Relaxed point defects in CdIn4As4Se (R3m)

Each is one defect in a periodic cell, named by the atoms that it adds and removes. Nearby atoms may have rearranged, and its site needn't be the most stable one. Unless it was free, the lattice is the bulk crystal's, which may come from another functional.

One interstitial Ni atom (As64Cd16In64NiSe16), relaxed in r2SCAN+rVV10:
161
Lattice="-17.1973 0 0 -8.5987 -14.8933 0 -8.5987 4.9644 17.6174" pbc="T T T"
Cd -23.642 -11.165 0.016
Cd -19.341 -11.215 0.033
Cd -15.046 -11.167 0.013
Cd -10.746 -11.168 0.009
Cd -21.495 -7.444 0.012
Cd -17.198 -7.442 0.014
Cd -12.894 -7.441 0.013
Cd -8.601 -7.442 0.012
Cd -19.346 -3.72 0.014
Cd -15.05 -3.724 0.007
Cd -10.749 -3.726 0.017
Cd -6.445 -3.725 0.006
Cd -17.196 0.002 0.013
Cd -4.297 0.001 0.012
As -23.646 -11.162 2.61
As -15.037 -11.161 2.606
As -10.745 -11.168 2.599
As -19.348 -11.126 2.644
As -12.9 -7.45 2.605
As -8.595 -7.452 2.604
As -21.497 -7.431 2.604
As -17.196 -7.432 2.606
As -19.345 -3.718 2.605
As -15.045 -3.734 2.596
As -10.747 -3.717 2.607
As -6.448 -3.737 2.595
As -17.194 0.004 2.604
As -12.905 -0.039 2.577
As -8.578 -0.042 2.567
As -4.293 0.003 2.603
In -21.526 -12.458 3.413
In -17.145 -12.465 3.407
In -25.795 -12.406 3.468
In -12.889 -12.409 3.468
In -23.636 -8.677 3.474
In -15.057 -8.677 3.475
In -10.748 -8.687 3.464
In -19.348 -8.642 3.493
In -21.495 -4.955 3.47
In -17.197 -4.955 3.47
In -12.894 -4.965 3.462
In -8.601 -4.967 3.462
In -15.056 -1.258 3.455
In -6.431 -1.261 3.451
In -19.342 -1.236 3.466
In -10.741 -1.227 3.47
Ni -19.291 -12.075 4.849
As -25.774 -12.399 6.114
As -12.903 -12.399 6.114
As -21.436 -12.343 6.102
As -17.232 -12.348 6.116
As -23.645 -8.667 6.119
As -15.045 -8.667 6.12
As -10.745 -8.684 6.114
As -19.342 -8.622 6.138
As -12.895 -4.968 6.112
As -8.595 -4.967 6.111
As -21.5 -4.931 6.118
As -17.186 -4.927 6.118
As -10.746 -1.279 6.115
As -19.343 -1.22 6.115
As -15.025 -1.23 6.103
As -6.46 -1.238 6.099
In -6.47 1.243 6.942
In -14.999 1.257 6.941
In -25.791 -9.917 6.977
In -21.485 -9.874 6.992
In -17.203 -9.877 6.995
In -12.899 -9.916 6.978
In -23.64 -6.187 6.981
In -15.048 -6.188 6.98
In -10.745 -6.202 6.978
In -19.342 -6.142 6.992
In -21.497 -2.451 6.98
In -12.9 -2.496 6.985
In -8.592 -2.494 6.984
In -17.186 -2.446 6.979
In -10.737 1.181 6.991
In -19.338 1.263 6.976
As -25.792 -9.919 9.627
As -21.494 -9.904 9.637
As -17.193 -9.903 9.641
As -12.896 -9.919 9.627
As -23.645 -6.192 9.63
As -19.343 -6.176 9.639
As -15.044 -6.193 9.629
As -10.745 -6.197 9.627
As -21.497 -2.466 9.627
As -17.188 -2.466 9.626
As -12.893 -2.472 9.631
As -8.596 -2.471 9.631
As -19.343 1.254 9.624
As -15.031 1.258 9.599
As -10.747 1.256 9.625
As -6.456 1.257 9.6
In -27.943 -11.158 10.489
In -23.641 -11.161 10.486
In -19.344 -11.151 10.483
In -15.047 -11.161 10.486
In -25.793 -7.437 10.491
In -21.492 -7.422 10.498
In -17.197 -7.423 10.5
In -12.896 -7.437 10.491
In -23.644 -3.712 10.495
In -19.343 -3.697 10.495
In -15.042 -3.713 10.495
In -10.745 -3.716 10.493
In -21.502 0.02 10.476
In -17.185 0.021 10.471
In -12.896 0.014 10.49
In -8.595 0.015 10.486
As -27.943 -11.163 13.139
As -23.642 -11.164 13.136
As -19.345 -11.165 13.135
As -15.046 -11.165 13.136
As -25.793 -7.438 13.143
As -21.492 -7.435 13.146
As -17.195 -7.436 13.147
As -12.896 -7.438 13.143
As -23.646 -3.718 13.147
As -19.343 -3.71 13.144
As -15.041 -3.72 13.147
As -10.745 -3.719 13.145
As -21.497 0.007 13.126
As -17.19 0.007 13.123
As -12.894 0.004 13.14
As -8.596 0.006 13.137
In -27.944 -8.68 13.984
In -23.642 -8.681 13.981
In -19.344 -8.684 13.985
In -15.046 -8.682 13.983
In -25.795 -4.959 13.999
In -21.492 -4.952 13.99
In -17.196 -4.954 13.99
In -12.892 -4.959 14.001
In -23.643 -1.233 13.984
In -19.343 -1.225 13.977
In -15.046 -1.234 13.983
In -10.745 -1.235 13.986
In -21.495 2.485 13.976
In -17.195 2.484 13.973
In -12.895 2.487 13.984
In -8.597 2.488 13.984
Se -32.246 -8.68 16.603
Se -27.944 -8.71 16.608
Se -23.64 -8.681 16.601
Se -19.344 -8.685 16.604
Se -30.074 -4.971 16.627
Se -25.807 -4.968 16.625
Se -21.495 -4.958 16.609
Se -17.192 -4.958 16.609
Se -27.945 -1.236 16.605
Se -23.645 -1.24 16.603
Se -19.345 -1.236 16.598
Se -15.046 -1.241 16.602
Se -25.796 2.488 16.603
Se -21.496 2.469 16.593
Se -17.197 2.464 16.59
Se -12.895 2.487 16.603
Cd -21.509 4.945 17.606
Cd -17.183 4.942 17.597

One interstitial Fe atom (As28Cd7FeIn28Se7, charge +2, atomic moments summing to 3.6 μB), loosely relaxed in r2SCAN+rVV10:
71
Lattice="-8.5987 -7.4467 0 2.1497 -11.17 0 0 -2.4822 17.6174" pbc="T T T"
Cd -4.288 -14.948 0.016
Cd -8.549 -7.437 0.018
As -0.496 -7.194 2.387
As -6.463 -11.226 2.574
As -2.21 -11.167 2.584
As -4.407 -7.386 2.591
As -2.17 -3.571 2.563
As -6.419 -18.511 2.664
As -4.382 -14.972 2.664
In -7.051 -15.798 3.207
In -4.308 -12.434 3.536
In -0.038 -12.308 3.538
In -6.426 -8.795 3.515
In -2.343 -8.733 3.519
In -4.18 -4.931 3.517
In -0.073 -4.829 3.52
Fe -4.996 -16.96 3.995
As -6.343 -16.19 5.966
As -2.076 -8.72 6.132
As 0.064 -5.02 6.134
As 0.082 -12.461 6.152
As -4.218 -12.441 6.153
As -6.377 -8.747 6.153
As -4.216 -4.986 6.15
In -4.176 -17.448 7.04
In -6.351 -13.704 6.976
In -2.07 -13.683 7.036
In -4.205 -9.973 7.04
In 0.092 -9.987 6.976
In -2.07 -6.256 7.03
In 0.08 -2.552 7.036
As -6.408 -13.694 9.612
As 0.06 -9.931 9.614
As -4.275 -17.387 9.651
As -2.094 -13.674 9.663
As -4.251 -9.959 9.665
As -2.103 -6.234 9.66
As 0.042 -2.515 9.663
In -6.415 -18.653 10.502
In -4.249 -14.908 10.505
In -6.398 -11.22 10.492
In -2.076 -11.195 10.497
In -4.259 -7.473 10.486
In 0.058 -7.475 10.521
In -2.099 -3.765 10.529
As -6.431 -18.628 13.148
As -4.279 -14.902 13.149
As -6.425 -11.196 13.14
As -2.109 -11.182 13.145
As -4.299 -7.446 13.126
As 0.033 -7.457 13.166
As -2.132 -3.748 13.176
In -2.142 -8.695 13.927
In -6.411 -16.16 13.991
In -2.137 -16.158 13.997
In -4.26 -12.424 13.969
In 0.038 -12.443 13.993
In -6.426 -8.718 13.952
In 0.034 -4.983 14.001
Se -2.208 -8.65 16.548
Se -6.419 -16.141 16.63
Se -2.182 -16.134 16.63
Se -4.294 -12.403 16.599
Se 0.02 -12.437 16.632
Se -6.44 -8.698 16.587
Se 0.002 -4.946 16.635
Cd -0.04 -9.907 17.416
Cd -6.442 -13.642 17.585
Cd -2.161 -13.647 17.599
Cd -4.302 -9.936 17.598
Cd -2.163 -6.195 17.578

One interstitial Fe atom (As28Cd7FeIn28Se7, charge +4, atomic moments summing to 3.7 μB), relaxed in r2SCAN+rVV10:
71
Lattice="-8.5987 -7.4467 0 2.1497 -11.17 0 0 -2.4822 17.6174" pbc="T T T"
As -6.426 -18.616 2.553
As -4.356 -14.881 2.562
As -6.429 -11.16 2.568
As -2.212 -11.159 2.561
As -4.317 -7.5 2.563
As -0.03 -7.501 2.556
As -2.166 -3.736 2.745
In -6.475 -16.151 3.438
In -0.021 -12.268 3.386
In -4.45 -5.052 3.394
In 0.113 -5.054 3.398
In -4.314 -12.428 3.472
In -6.469 -8.704 3.465
In -2.17 -8.694 3.469
Fe -2.171 -3.71 5.216
As -6.473 -16.143 6.078
As -0.029 -12.517 6.085
As -4.374 -12.393 6.106
As -2.166 -8.755 6.101
As -6.407 -8.653 6.099
As -4.218 -4.917 6.088
As -0.093 -4.912 6.094
In -4.352 -17.372 7.049
In -6.453 -13.696 7.055
In -2.284 -13.596 7.124
In -4.318 -9.938 7.068
In -0.003 -9.896 7.058
In -2.152 -6.333 7.097
In 0.09 -2.407 7.098
As -4.28 -17.355 9.657
As -6.489 -13.652 9.668
As -2.163 -13.647 9.714
As -0.008 -9.962 9.665
As -4.319 -9.936 9.682
As -2.16 -6.215 9.691
As -0.008 -2.481 9.692
In -6.433 -18.609 10.533
In -0.014 -7.476 10.547
In -2.154 -3.734 10.549
In -4.326 -14.892 10.556
In -6.458 -11.181 10.566
In -2.17 -11.161 10.571
In -4.307 -7.464 10.559
As -6.445 -18.618 13.158
As -4.305 -14.898 13.183
As -6.467 -11.185 13.191
As -2.156 -11.164 13.194
As -0.01 -7.46 13.177
As -4.306 -7.449 13.186
As -2.156 -3.733 13.177
In -6.453 -16.149 13.999
In -2.149 -16.146 14.023
In -4.303 -12.421 14.003
In 0.004 -12.42 13.985
In -6.452 -8.702 13.999
In -2.156 -8.688 14.031
In -0.013 -4.989 14.026
Se -6.461 -16.144 16.613
Se -4.312 -12.421 16.615
Se -0.008 -12.42 16.601
Se -6.46 -8.698 16.613
Se -2.159 -16.143 16.657
Se -2.163 -8.69 16.661
Se -0.015 -4.985 16.657
Cd -4.323 -17.398 17.572
Cd -6.443 -13.676 17.58
Cd 2.137 -13.654 17.562
Cd -2.155 -13.645 17.57
Cd 0.003 -9.951 17.566
Cd -4.324 -9.95 17.573
Cd -2.163 -6.218 17.591

One interstitial Fe atom (As28Cd7FeIn28Se7, atomic moments summing to 2.2 μB), loosely relaxed in r2SCAN+rVV10:
71
Lattice="-8.5987 -7.4467 0 2.1497 -11.17 0 0 -2.4822 17.6174" pbc="T T T"
Cd -4.296 -7.446 0.044
Cd -6.455 -11.166 0.059
Cd 2.145 -11.156 0.053
Cd -0.004 -7.444 0.079
As -6.46 -18.624 2.648
As -4.295 -14.89 2.558
As -2.159 -11.183 2.576
As -4.297 -7.439 2.638
As -2.166 -3.7 2.564
As -6.438 -11.168 2.651
As 0.001 -7.444 2.662
In -4.293 -4.951 3.442
In -0.016 -4.949 3.438
In -6.422 -16.141 3.456
In -4.277 -12.443 3.47
In -0.019 -12.42 3.481
In -6.438 -8.69 3.476
In -2.145 -8.717 3.454
As -6.447 -16.135 6.121
As -4.3 -12.427 6.123
As -0.014 -12.406 6.14
As -6.443 -8.674 6.132
As -2.145 -8.7 6.117
As -4.302 -4.954 6.098
As -0.018 -4.948 6.098
In -6.464 -13.655 6.945
In -4.292 -9.949 6.95
In -2.151 -6.215 6.941
In -4.284 -17.368 6.979
In -2.146 -13.669 7
In 0.012 -9.934 6.997
In 0.007 -2.479 6.953
As -4.248 -17.345 9.649
As -6.573 -13.619 9.596
As -4.27 -10.05 9.596
As -2.182 -6.181 9.613
As 0.08 -2.392 9.601
As -2.167 -13.714 9.671
As 0.002 -9.934 9.656
Fe -2.126 -16.153 10.097
In -6.447 -11.175 10.545
In -6.42 -18.566 10.578
In -4.493 -14.794 10.624
In -2.105 -11.22 10.579
In -4.262 -7.673 10.62
In -0.055 -7.471 10.567
In -1.952 -3.626 10.639
In -2.145 -16.146 12.907
As -6.449 -18.6 13.218
As -4.4 -14.835 13.239
As -6.451 -11.17 13.197
As -2.144 -11.18 13.22
As -4.31 -7.567 13.236
As -0.027 -7.458 13.214
As -2.046 -3.676 13.252
In -6.479 -16.147 14.098
In -4.297 -12.381 14.094
In 0.012 -12.391 14.103
In -6.485 -8.717 14.097
In -2.135 -8.716 14.115
In 0.047 -5.002 14.099
Se -2.156 -16.124 16.257
Se -6.449 -16.143 16.696
Se -4.287 -12.413 16.692
Se -0.032 -12.406 16.703
Se -6.456 -8.661 16.696
Se -2.14 -8.652 16.71
Se -0.012 -4.967 16.697
Cd -4.123 -17.255 17.57
Cd -2.157 -13.865 17.587
Cd -2.339 -6.075 17.578

One interstitial Fe atom (As28Cd7FeIn28Se7, charge -2, atomic moments summing to 2 μB), loosely relaxed in r2SCAN+rVV10:
71
Lattice="-8.5987 -7.4467 0 2.1497 -11.17 0 0 -2.4822 17.6174" pbc="T T T"
Cd -6.503 -11.078 0.018
Cd -4.255 -7.484 0.007
Cd -0.123 -7.473 0.011
Cd -2.074 -3.763 0.008
Cd -4.441 -14.821 0.054
As -6.467 -18.604 2.561
As -4.316 -14.893 2.643
As -2.186 -11.169 2.56
As -6.475 -11.148 2.619
As -0.04 -7.471 2.611
As -4.314 -7.45 2.603
As -2.161 -3.727 2.602
In -0.016 -12.406 3.421
In -6.465 -16.147 3.475
In -4.317 -12.409 3.47
In -6.47 -8.677 3.475
In -2.18 -8.709 3.477
In -4.3 -4.98 3.476
In -0.018 -4.985 3.452
As -6.481 -16.126 6.121
As -4.334 -12.392 6.117
As -0.035 -12.371 6.071
As -6.494 -8.657 6.125
As -2.219 -8.673 6.114
As -4.325 -4.959 6.134
As -0.057 -4.953 6.094
In -4.324 -17.362 7.039
In -6.498 -13.636 6.955
In -2.159 -13.637 6.964
In -4.349 -9.926 7.016
In -0.054 -9.898 6.967
In -2.17 -6.213 7.033
In -0.047 -2.474 6.961
As -6.548 -13.588 9.575
As -2.172 -13.612 9.597
As -0.093 -9.838 9.584
As -0.061 -2.449 9.592
As -4.372 -17.323 9.679
As -4.352 -9.871 9.65
As -2.173 -6.213 9.677
In -6.579 -18.583 10.442
In -4.373 -14.788 10.437
In -6.497 -11.131 10.493
In -2.185 -11.145 10.501
In -2.184 -3.72 10.49
In -4.354 -7.393 10.585
In -0.002 -7.417 10.662
As -6.757 -18.544 13.034
As -4.401 -14.668 13.034
As -6.594 -11.086 13.131
As -2.19 -11.123 13.137
As -2.141 -3.812 13.128
As -4.172 -7.556 13.205
As 0.472 -7.6 13.248
In -2.268 -16.004 13.823
In -6.725 -8.602 13.829
In -1.854 -8.586 13.841
In -0.125 -12.514 13.905
In -4.391 -12.235 13.906
In -0.001 -5.145 13.913
In -5.342 -16.737 14.469
Fe -5.318 -6.868 15.119
Se -2.177 -8.681 16.521
Se -4.322 -12.424 16.554
Se -0.056 -12.426 16.557
Se -6.359 -8.682 16.644
Se -0.016 -4.886 16.567
Se -2.108 -16.236 16.656
Se -6.624 -16.05 16.741
Cd -6.454 -21.014 17.567
Cd -2.194 -13.711 17.566

One interstitial Fe atom (As28Cd7FeIn28Se7, charge -4, atomic moments summing to 3.5 μB), loosely relaxed in r2SCAN+rVV10:
71
Lattice="-8.5987 -7.4467 0 2.1497 -11.17 0 0 -2.4822 17.6174" pbc="T T T"
Cd -4.358 -7.593 0.044
Cd -0.117 -7.537 0.002
Cd -4.46 -15.076 0.067
As -2.222 -11.257 2.438
As -6.5 -11.226 2.551
As 2.061 -11.249 2.596
As -4.322 -7.529 2.649
As -0.073 -7.514 2.618
As -2.233 -3.775 2.553
As -4.387 -14.962 2.672
In -6.501 -8.758 3.448
In -0.05 -5.012 3.419
In -6.529 -16.228 3.513
In -4.333 -12.455 3.478
In -0.097 -12.476 3.459
In -2.182 -8.833 3.498
In -4.34 -5.035 3.478
As -0.029 -12.458 6.114
As -6.425 -8.715 6.089
As -4.273 -5 6.116
As 0.038 -4.959 6.057
As -6.481 -16.187 6.167
As -4.309 -12.424 6.152
As -2.128 -8.767 6.167
In -2.071 -6.238 6.948
In -4.276 -17.412 6.98
In -6.457 -13.694 7.046
In -2.156 -13.704 7.05
In 0.028 -2.483 6.991
In 0.019 -10.026 7.142
In -4.301 -9.949 7.124
As -4.23 -17.38 9.59
As -2.025 -6.168 9.554
As 0.013 -2.457 9.602
As -6.48 -13.662 9.689
As -2.176 -13.686 9.679
As 0.076 -10.049 9.794
As -4.289 -9.875 9.78
In -4.332 -14.943 10.575
In -6.483 -11.164 10.613
In -0.007 -7.533 10.625
In -4.176 -7.309 10.599
In -2.136 -3.724 10.632
In -6.233 -18.67 10.709
In -2.157 -11.23 10.67
As -3.449 -6.201 12.86
As 0.855 -14.082 12.98
As -4.226 -15.022 13.199
As -6.864 -11.338 13.205
As -5.496 -18.489 13.309
As -2.343 -11.318 13.281
As -0.331 -7.85 13.253
In -4.635 -12.505 13.794
In 0.387 -11.457 13.828
In -6.523 -16.072 13.923
In -2.972 -8.714 13.897
In -0.608 -5.296 13.861
Fe -3.364 -17.209 14.06
In -1.639 -14.145 14.144
In -5.792 -9.067 14.172
Se -2.448 -16.436 16.405
Se -4.473 -12.508 16.537
Se -0.082 -12.438 16.533
Se -6.56 -16.215 16.624
Se -2.272 -8.826 16.576
Se -0.265 -5.121 16.566
Se -6.591 -8.907 16.777
Cd -2.298 -13.868 17.349
Cd -6.628 -13.702 17.549
Cd 1.925 -13.81 17.579
Cd -2.441 -6.367 17.552

One interstitial Fe atom (As28Cd7FeIn28Se7, charge -3, atomic moments summing to 1.3 μB), loosely relaxed in r2SCAN+rVV10:
71
Lattice="-8.5987 -7.4467 0 2.1497 -11.17 0 0 -2.4822 17.6174" pbc="T T T"
Cd -2.288 -11.346 0.026
Cd 2.023 -11.226 0.032
Cd -0.127 -7.58 0.063
As -4.301 -14.884 2.535
As -2.159 -3.725 2.502
As -6.46 -18.63 2.627
As -6.455 -11.168 2.583
As -2.196 -11.184 2.626
As -4.302 -7.451 2.566
As -0.029 -7.472 2.653
In -0.018 -12.437 3.444
In -4.289 -4.964 3.417
In -0.01 -4.972 3.423
In -6.426 -16.141 3.468
In -4.322 -12.439 3.502
In -6.434 -8.694 3.471
In -2.178 -8.708 3.505
As -6.385 -16.131 6.127
As 0.04 -12.389 6.087
As -2.151 -8.663 6.147
As -6.409 -8.624 6.114
As 0.051 -4.961 6.071
As -4.218 -4.921 6.066
As -4.294 -12.39 6.15
In 0.058 -2.485 6.925
In -6.418 -13.667 7.041
In -2.1 -13.624 6.975
In -4.295 -9.903 7.044
In 0.032 -9.91 6.973
In -2.082 -6.172 7.019
In -4.168 -17.31 7.055
As -0.025 -2.544 9.539
As -2.095 -13.572 9.6
As -0.082 -9.898 9.608
As -4.383 -17.309 9.651
As -6.353 -13.616 9.681
As -4.357 -9.809 9.683
As -2.054 -6.165 9.654
In -6.535 -18.683 10.351
In -6.47 -11.13 10.548
In -2.229 -11.12 10.5
In 0.103 -7.436 10.518
In -4.168 -14.816 10.613
In -4.212 -7.339 10.631
In -2.141 -3.691 10.586
Fe -3.56 -16.959 12.041
As -5.439 -18.165 12.66
As -2.201 -11.31 13.116
As 0.348 -14.407 13.196
As -6.422 -11.351 13.174
As -0.149 -7.509 13.153
As -4.632 -15.196 13.339
As -4.388 -7.322 13.436
In -1.895 -15.704 13.555
In -2.323 -8.79 13.792
In -4.258 -12.691 13.873
In -0.041 -5.014 13.958
In -6.94 -16.606 14.121
In 0.277 -11.776 14.129
In -6.423 -8.889 14.06
Se -2.179 -16.14 16.38
Se -2.189 -8.766 16.514
Se -4.348 -12.47 16.558
Se -0.061 -5.019 16.604
Se -6.573 -16.221 16.729
Se -0.152 -12.53 16.723
Se -6.547 -8.76 16.715
Cd -4.271 -17.36 17.502
Cd -2.288 -6.265 17.488
Cd -6.484 -13.685 17.586
Cd -4.313 -9.994 17.567

One interstitial Fe atom (As28Cd7FeIn28Se7, charge -1, atomic moments summing to 2.7 μB), loosely relaxed in r2SCAN+rVV10:
71
Lattice="-8.5987 -7.4467 0 2.1497 -11.17 0 0 -2.4822 17.6174" pbc="T T T"
Cd -6.437 -11.181 0.037
Cd 2.133 -11.178 0.041
Cd -4.3 -7.43 0.042
Cd -0.009 -7.445 0.09
As -6.458 -18.618 2.638
As -4.298 -14.887 2.563
As -6.438 -11.166 2.629
As -2.16 -11.186 2.57
As -4.302 -7.429 2.638
As -2.167 -3.7 2.568
As -0.012 -7.435 2.67
In -2.155 -8.721 3.45
In -0.01 -4.937 3.446
In -6.432 -16.132 3.451
In -4.286 -12.435 3.471
In -0.012 -12.415 3.476
In -6.44 -8.693 3.474
In -4.296 -4.945 3.464
As -6.455 -16.125 6.107
As -4.312 -12.414 6.117
As -0.001 -12.401 6.127
As -6.448 -8.685 6.123
As -2.148 -8.709 6.105
As -4.304 -4.953 6.109
As -0.008 -4.942 6.1
In -2.139 -6.224 6.932
In -4.305 -17.375 6.967
In -6.46 -13.655 6.973
In -2.147 -13.646 6.984
In -4.293 -9.94 6.972
In 0.013 -9.932 7.004
In 0.005 -2.48 6.98
As -4.257 -17.352 9.608
As -2.163 -13.7 9.628
As -6.534 -13.645 9.622
As -4.272 -10.015 9.615
As -2.18 -6.185 9.574
As 0.058 -2.415 9.625
As 0 -9.936 9.659
Fe -2.119 -16.148 10.057
In -6.44 -11.184 10.531
In -6.41 -18.571 10.566
In -2.114 -11.228 10.571
In -0.065 -7.458 10.551
In -4.443 -14.821 10.694
In -4.272 -7.635 10.675
In -1.988 -3.636 10.697
In -2.136 -16.135 12.716
As -6.425 -18.558 13.214
As -6.429 -11.165 13.187
As -2.119 -11.225 13.217
As -0.082 -7.456 13.204
As -4.394 -14.848 13.324
As -4.312 -7.554 13.3
As -2.041 -3.677 13.324
In -6.521 -16.098 14.092
In -4.299 -12.387 14.09
In 0.072 -12.387 14.099
In -2.171 -8.764 14.099
In -6.478 -8.715 14.091
In 0.065 -4.99 14.084
Se -2.153 -16.135 16.273
Se -6.456 -16.163 16.701
Se -4.278 -12.397 16.7
Se -0.034 -12.4 16.71
Se -6.475 -8.668 16.701
Se -2.135 -8.662 16.708
Se -0.001 -4.991 16.696
Cd -4.118 -17.263 17.573
Cd -2.156 -13.875 17.58
Cd -2.337 -6.085 17.578

One interstitial Fe atom (As28Cd7FeIn28Se7, charge +1, atomic moments summing to 2.8 μB), loosely relaxed in r2SCAN+rVV10:
71
Lattice="-8.5987 -7.4467 0 2.1497 -11.17 0 0 -2.4822 17.6174" pbc="T T T"
As -6.386 -18.596 2.521
As -4.286 -7.494 2.513
As -0.064 -7.42 2.549
As -4.332 -14.892 2.566
As -6.431 -11.23 2.564
As -2.141 -11.174 2.572
Fe -6.303 -6.233 2.554
As -2.099 -3.671 2.566
In -6.557 -16.076 3.496
In -4.263 -12.402 3.505
In 0.025 -12.378 3.482
In -6.421 -8.823 3.546
In -2.119 -8.729 3.499
In 0.011 -4.97 3.471
In -4.178 -4.898 3.53
As -6.464 -16.135 6.117
As -4.298 -12.427 6.132
As 0.016 -12.395 6.116
As -2.172 -8.684 6.127
As -0.001 -4.966 6.108
As -4.284 -4.95 6.144
As -6.456 -8.71 6.157
In -4.292 -17.383 6.945
In -6.452 -13.662 6.985
In -2.125 -13.641 6.994
In -4.294 -9.956 7.004
In -0.009 -9.928 6.99
In -2.13 -6.211 6.993
In -0.008 -2.507 7.005
As -4.303 -17.368 9.593
As -6.453 -13.652 9.621
As -2.148 -13.641 9.631
As -4.302 -9.929 9.637
As -0.012 -9.92 9.624
As -2.148 -6.198 9.627
As -0.008 -2.481 9.638
In -6.446 -18.611 10.46
In -4.292 -14.902 10.469
In -6.447 -11.181 10.48
In -2.146 -11.172 10.496
In -4.298 -7.443 10.463
In 0.004 -7.449 10.485
In -2.149 -3.728 10.495
As -6.46 -18.603 13.105
As -4.305 -14.893 13.117
As -6.454 -11.17 13.123
As -2.155 -11.161 13.136
As -4.301 -7.432 13.109
As -0.005 -7.44 13.128
As -2.158 -3.72 13.139
In -4.297 -12.421 13.948
In -6.448 -8.684 13.912
In -6.448 -16.136 13.956
In -2.153 -16.137 13.968
In 0.005 -12.412 13.951
In -2.151 -8.685 13.958
In 0.002 -4.969 13.961
Se -6.48 -8.667 16.542
Se -6.479 -16.119 16.578
Se -2.176 -16.131 16.594
Se -4.312 -12.419 16.57
Se -0.028 -12.404 16.575
Se -2.171 -8.677 16.581
Se -0.019 -4.973 16.584
Cd 2.123 -13.654 17.528
Cd -4.336 -9.928 17.514
Cd -4.336 -17.362 17.571
Cd -6.458 -13.638 17.585
Cd -2.166 -13.649 17.591
Cd -0.017 -9.928 17.568
Cd -2.177 -6.204 17.587

One interstitial Fe atom (As28Cd7FeIn28Se7, charge +3, atomic moments summing to 4.3 μB), relaxed in r2SCAN+rVV10:
71
Lattice="-8.5987 -7.4467 0 2.1497 -11.17 0 0 -2.4822 17.6174" pbc="T T T"
As -6.413 -18.606 2.557
As -4.336 -14.869 2.57
As -6.415 -11.149 2.576
As -2.193 -11.147 2.568
As -4.302 -7.487 2.571
As -0.014 -7.487 2.565
As -2.151 -3.724 2.741
In -6.449 -16.146 3.425
In 0 -12.27 3.38
In -4.422 -5.043 3.388
In 0.131 -5.045 3.395
In -4.291 -12.423 3.459
In -6.449 -8.699 3.457
In -2.148 -8.691 3.46
Fe -2.157 -3.706 5.224
As -6.464 -16.136 6.074
As -0.017 -12.501 6.087
As -4.362 -12.383 6.101
As -2.157 -8.744 6.1
As -6.4 -8.646 6.099
As -4.215 -4.911 6.093
As -0.08 -4.904 6.1
In -4.338 -17.367 7.039
In -6.431 -13.695 7.046
In 0.01 -9.897 7.046
In -2.268 -13.59 7.112
In -4.304 -9.933 7.061
In -2.139 -6.327 7.094
In 0.102 -2.404 7.095
As -4.276 -17.346 9.655
As -6.482 -13.642 9.664
As -2.157 -13.635 9.709
As -0.002 -9.952 9.66
As -4.312 -9.925 9.68
As -2.155 -6.206 9.692
As -0.002 -2.47 9.694
In -6.424 -18.601 10.525
In -4.313 -14.884 10.543
In -0.001 -7.472 10.536
In -2.146 -3.727 10.539
In -6.447 -11.175 10.554
In -2.158 -11.154 10.561
In -4.299 -7.458 10.551
As -6.441 -18.608 13.156
As -4.298 -14.888 13.177
As -6.462 -11.177 13.187
As -2.151 -11.154 13.191
As -0.004 -7.452 13.172
As -4.303 -7.44 13.184
As -2.151 -3.722 13.173
In -6.441 -16.141 13.992
In -2.14 -16.14 14.015
In -4.294 -12.415 13.997
In 0.012 -12.412 13.979
In -6.445 -8.698 13.992
In -2.147 -8.681 14.022
In -0.005 -4.983 14.015
Se -6.449 -16.133 16.609
Se -4.304 -12.41 16.613
Se 0.001 -12.406 16.599
Se -6.451 -8.688 16.609
Se -2.148 -16.132 16.652
Se -2.154 -8.679 16.656
Se -0.007 -4.976 16.65
Cd -4.311 -17.386 17.582
Cd -6.436 -13.664 17.59
Cd -2.145 -13.633 17.579
Cd 2.146 -13.644 17.569
Cd -4.315 -9.937 17.584
Cd 0.013 -9.935 17.577
Cd -2.154 -6.207 17.601
